Relaxed surfaces of ScHf (Pmma)

Miller indices refer to the conventional cell with roughly a = 5.1 Å, b = 3.2 Å, c = 5.6 Å. A slab's termination, or an adsorbate's site, needn't be the most stable one. Unless it was free, the lattice is the bulk crystal's, which may come from another functional.

A (111) slab (12 Hf and 12 Sc atoms), relaxed in r2SCAN:
24
Lattice="6.0082 0 0 1.7334 6.285 0 0 0 27.7096" pbc="T T F"
Sc 2.367 6.064 7.536
Hf 1.569 2.834 7.677
Sc 4.494 3.767 7.988
Hf 3.579 0.727 8.121
Hf 5.851 1.699 9.931
Sc 6.674 4.847 9.921
Sc 2.834 2.623 10.442
Hf 3.645 5.735 10.357
Hf 4.057 0.509 12.399
Sc 4.955 3.704 12.43
Hf 1.928 4.604 12.847
Sc 1.044 1.418 12.875
Sc 3.23 2.509 14.835
Hf 4.08 5.608 14.863
Sc 5.328 0.223 15.279
Hf 6.226 3.418 15.311
Sc 1.441 1.304 17.267
Hf 2.363 4.477 17.353
Hf 4.432 2.228 17.779
Sc 5.342 5.366 17.789
Hf 6.704 3.2 19.589
Sc 5.789 0.16 19.722
Hf 2.706 1.093 20.033
Sc 3.641 4.148 20.174

A (001) slab (6 Hf and 6 Sc atoms), relaxed in r2SCAN:
12
Lattice="3.2271 0 0 0 5.0679 0 0 0 30.1361" pbc="T T F"
Sc 0 1.267 7.537
Hf 1.614 3.801 8.654
Hf 1.614 1.267 10.18
Sc 0 3.801 11.324
Sc 0 1.267 13.16
Hf 1.614 3.801 14.206
Hf 1.614 1.267 15.93
Sc 0 3.801 16.977
Sc 0 1.267 18.812
Hf 1.614 3.801 19.956
Hf 1.614 1.267 21.482
Sc 0 3.801 22.599

A (211) slab (14 Hf and 14 Sc atoms), relaxed in r2SCAN:
28
Lattice="6.5197 0 0 -3.1947 7.5588 0 0 0 26.8971" pbc="T T F"
Sc 3.261 1.234 7.584
Hf -0.016 1.491 7.706
Sc 3.281 5.698 8.073
Hf -0.032 5.511 8.219
Hf 4.929 3.248 9.47
Sc 1.655 3.257 9.497
Sc 4.853 0.138 9.912
Hf 1.568 0.159 9.865
Hf 3.335 5.366 11.239
Sc 0.062 5.342 11.31
Hf -0.019 2.205 11.897
Sc 3.279 2.233 11.909
Sc -1.562 7.413 13.155
Hf 1.763 7.399 13.165
Hf -1.633 4.321 13.732
Sc 1.693 4.306 13.742
Sc 0.046 1.927 14.988
Hf 3.344 1.956 15
Sc 0.068 6.378 15.587
Hf 3.315 6.353 15.658
Sc -1.528 4.023 16.985
Hf 1.756 4.002 17.032
Sc 1.67 0.904 17.4
Hf 4.915 0.913 17.427
Hf 0.162 6.209 18.678
Sc 3.368 6.022 18.824
Hf 3.34 2.669 19.191
Sc 0.064 2.927 19.313

A (100) slab (6 Hf and 6 Sc atoms), relaxed in r2SCAN:
12
Lattice="3.2271 0 0 0 5.6649 0 0 0 27.6699" pbc="T T F"
Sc 0 1.875 7.529
Hf 1.614 4.77 7.627
Hf 1.614 0.898 9.971
Sc 0 3.75 10.022
Sc 0 1.893 12.573
Hf 1.614 4.756 12.592
Hf 1.614 0.909 15.078
Sc 0 3.772 15.097
Sc 0 1.915 17.648
Hf 1.614 4.767 17.699
Hf 1.614 0.895 20.043
Sc 0 3.79 20.14

A (311) slab (16 Hf and 16 Sc atoms), relaxed in r2SCAN:
32
Lattice="6.5197 0 0 1.7275 9.8208 0 0 0 25.3897" pbc="T T F"
Sc 1.739 7.195 7.553
Sc 1.676 2.841 7.809
Hf 4.863 7.157 7.752
Hf 4.903 3.084 7.921
Sc 6.566 9.675 8.873
Hf 3.349 9.561 8.957
Hf 3.313 5.163 9.316
Sc 6.581 5.18 9.332
Sc 3.267 2.239 10.347
Hf 6.499 2.24 10.293
Hf 1.727 7.623 10.595
Sc 4.988 7.634 10.719
Sc 1.676 4.648 11.913
Hf 4.914 4.645 11.879
Sc 1.637 0.153 12.096
Hf 4.939 0.181 12.073
Hf 3.308 7.024 13.317
Sc 6.61 7.052 13.294
Hf 3.333 2.56 13.51
Sc 6.571 2.557 13.477
Sc 4.986 9.392 14.671
Hf 1.728 9.403 14.795
Sc 4.98 4.967 15.043
Hf 1.748 4.966 15.097
Sc 1.666 2.026 16.058
Hf 4.934 2.043 16.074
Hf 6.625 7.465 16.433
Sc 3.408 7.352 16.517
Hf 3.344 4.121 17.468
Hf 3.384 0.049 17.637
Sc 6.571 4.364 17.58
Sc 6.509 0.011 17.836

A (102) slab (12 Hf and 12 Sc atoms), relaxed in r2SCAN:
24
Lattice="3.2271 0 0 0 11.6115 0 0 0 27.7487" pbc="T T F"
Hf 1.614 4.306 7.628
Sc 0 10.188 7.582
Hf 1.614 1.195 8.014
Sc 0 6.933 7.988
Hf 1.614 8.78 9.928
Sc 0 2.958 9.979
Hf 1.614 5.653 10.329
Sc 0 11.449 10.374
Sc 0 7.361 12.442
Hf 1.614 1.54 12.459
Hf 1.614 10.043 12.829
Sc 0 4.236 12.851
Sc 0 0.188 14.898
Hf 1.614 5.992 14.92
Hf 1.614 2.884 15.289
Sc 0 8.674 15.306
Sc 0 4.586 17.374
Hf 1.614 10.383 17.419
Sc 0 1.466 17.769
Hf 1.614 7.255 17.821
Hf 1.614 3.229 19.734
Sc 0 9.103 19.761
Hf 1.614 0.118 20.121
Sc 0 5.848 20.166

A (012) slab (14 Hf and 14 Sc atoms), relaxed in r2SCAN:
28
Lattice="5.0679 0 0 0 8.5877 0 0 0 29.1347" pbc="T T F"
Hf 1.267 0.663 7.676
Sc 3.801 7.203 7.902
Sc 1.267 3.741 8.484
Hf 3.801 1.694 8.914
Hf 1.267 6.819 9.7
Sc 3.801 4.892 10.027
Sc 1.267 1.321 10.675
Hf 3.801 7.942 10.946
Hf 1.267 4.353 11.723
Sc 3.801 2.478 12.065
Sc 1.267 7.42 12.815
Hf 3.801 5.53 13.119
Hf 1.267 1.953 13.897
Sc 3.801 0.057 14.209
Sc 1.267 4.991 14.926
Hf 3.801 3.096 15.238
Hf 1.267 8.106 16.016
Sc 3.801 6.216 16.32
Sc 1.267 2.571 17.07
Hf 3.801 0.695 17.412
Hf 1.267 5.694 18.188
Sc 3.801 3.727 18.459
Sc 1.267 0.156 19.107
Hf 3.801 6.817 19.435
Hf 1.267 3.355 20.22
Sc 3.801 1.308 20.651
Sc 1.267 6.433 21.233
Hf 3.801 4.385 21.459

A (101) slab (8 Hf and 8 Sc atoms), relaxed in r2SCAN with the first 6 atoms held:
16
Lattice="3.2271 0 0 0 7.601 0 0 0 28.8845" pbc="T T F"
Hf 1.614 1.52 11.957
Sc 0 3.953 13.181
Sc 0 7.027 13.83
Hf 1.614 1.859 15.054
Hf 1.614 4.899 15.734
Sc 0 7.332 16.958
Hf 1.614 2.691 7.709
Hf 1.614 5.725 8.209
Sc 0 0.596 9.423
Sc 0 3.67 10.063
Hf 1.614 6.108 11.273
Sc 0 2.832 17.587
Hf 1.614 5.256 18.974
Hf 1.614 0.702 19.397
Sc 0 3.098 20.704
Sc 0 6.439 21.251

A (011) slab (12 Hf and 12 Sc atoms), relaxed in r2SCAN:
24
Lattice="5.0679 0 0 0 6.5197 0 0 0 29.9403" pbc="T T F"
Sc 1.267 3.169 7.513
Hf 1.267 0.074 7.609
Sc 3.801 4.886 8.49
Hf 3.801 1.56 8.561
Hf 1.267 4.912 10.22
Sc 1.267 1.673 10.298
Sc 3.801 3.285 11.218
Hf 3.801 6.492 11.213
Sc 1.267 0.042 13.116
Hf 1.267 3.359 13.118
Sc 3.801 1.676 14.026
Hf 3.801 4.921 14.047
Hf 1.267 1.729 15.894
Sc 1.267 4.973 15.915
Sc 3.801 0.088 16.825
Hf 3.801 3.291 16.822
Hf 1.267 0.158 18.727
Sc 1.267 3.365 18.722
Sc 3.801 4.977 19.642
Hf 3.801 1.738 19.72
Hf 1.267 5.09 21.379
Sc 1.267 1.764 21.45
Hf 3.801 0.056 22.331
Sc 3.801 3.48 22.427

A (103) slab (14 Hf and 14 Sc atoms), relaxed in r2SCAN:
28
Lattice="3.2271 0 0 0 16.2249 0 0 0 26.5294" pbc="T T F"
Hf 1.614 13.051 7.676
Sc 0 15.688 7.656
Sc 0 7.376 8.425
Hf 1.614 10.045 8.496
Sc 0 4.196 9.245
Hf 1.614 1.407 9.547
Hf 1.614 14.734 10.141
Sc 0 12.029 10.232
Hf 1.614 6.292 10.938
Sc 0 9.013 11.025
Hf 1.614 3.3 11.784
Sc 0 0.493 12.016
Hf 1.614 11.006 12.885
Sc 0 13.698 12.895
Sc 0 5.298 13.634
Hf 1.614 7.99 13.644
Sc 0 2.278 14.513
Hf 1.614 15.696 14.746
Sc 0 9.983 15.505
Hf 1.614 12.704 15.592
Sc 0 6.967 16.297
Hf 1.614 4.262 16.389
Hf 1.614 1.365 16.982
Sc 0 14.8 17.284
Hf 1.614 8.951 18.033
Sc 0 11.621 18.104
Sc 0 3.308 18.874
Hf 1.614 5.945 18.854

A (301) slab (14 Hf and 14 Sc atoms), relaxed in r2SCAN:
28
Lattice="3.2271 0 0 0 17.7344 0 0 0 26.0538" pbc="T T F"
Sc 0 2.547 7.707
Hf 1.614 9.622 8.234
Hf 1.614 17.677 8.489
Sc 0 6.97 8.737
Sc 0 14.887 9.102
Hf 1.614 4.192 9.728
Hf 1.614 12.065 9.923
Sc 0 1.497 10.547
Sc 0 9.358 10.765
Hf 1.614 16.466 11.214
Hf 1.614 6.657 11.409
Sc 0 13.738 12.002
Sc 0 4.01 12.403
Hf 1.614 11.079 12.827
Hf 1.614 1.227 13.227
Sc 0 8.296 13.65
Sc 0 16.302 14.052
Hf 1.614 5.649 14.644
Hf 1.614 13.574 14.84
Sc 0 2.948 15.288
Sc 0 10.809 15.506
Hf 1.614 0.241 16.131
Hf 1.614 8.114 16.326
Sc 0 15.153 16.951
Sc 0 5.335 17.316
Hf 1.614 12.363 17.564
Hf 1.614 2.684 17.82
Sc 0 9.758 18.347

A (010) slab (10 Hf and 10 Sc atoms), relaxed in r2SCAN with the first 8 atoms held:
20
Lattice="5.0679 0 0 0 5.6649 0 0 0 29.5221" pbc="T T F"
Sc 3.801 1.903 12.341
Sc 1.267 3.762 12.341
Hf 1.267 0.906 13.954
Hf 3.801 4.759 13.954
Sc 3.801 1.903 15.568
Sc 1.267 3.762 15.568
Hf 1.267 0.906 17.181
Hf 3.801 4.759 17.181
Hf 1.267 1.005 7.649
Hf 3.801 4.66 7.649
Sc 3.801 1.906 9.119
Sc 1.267 3.759 9.119
Hf 1.267 0.938 10.703
Hf 3.801 4.727 10.703
Sc 3.801 1.894 18.817
Sc 1.267 3.771 18.817
Hf 1.267 0.954 20.319
Hf 3.801 4.711 20.319
Sc 3.801 1.585 22.003
Sc 1.267 4.08 22.003
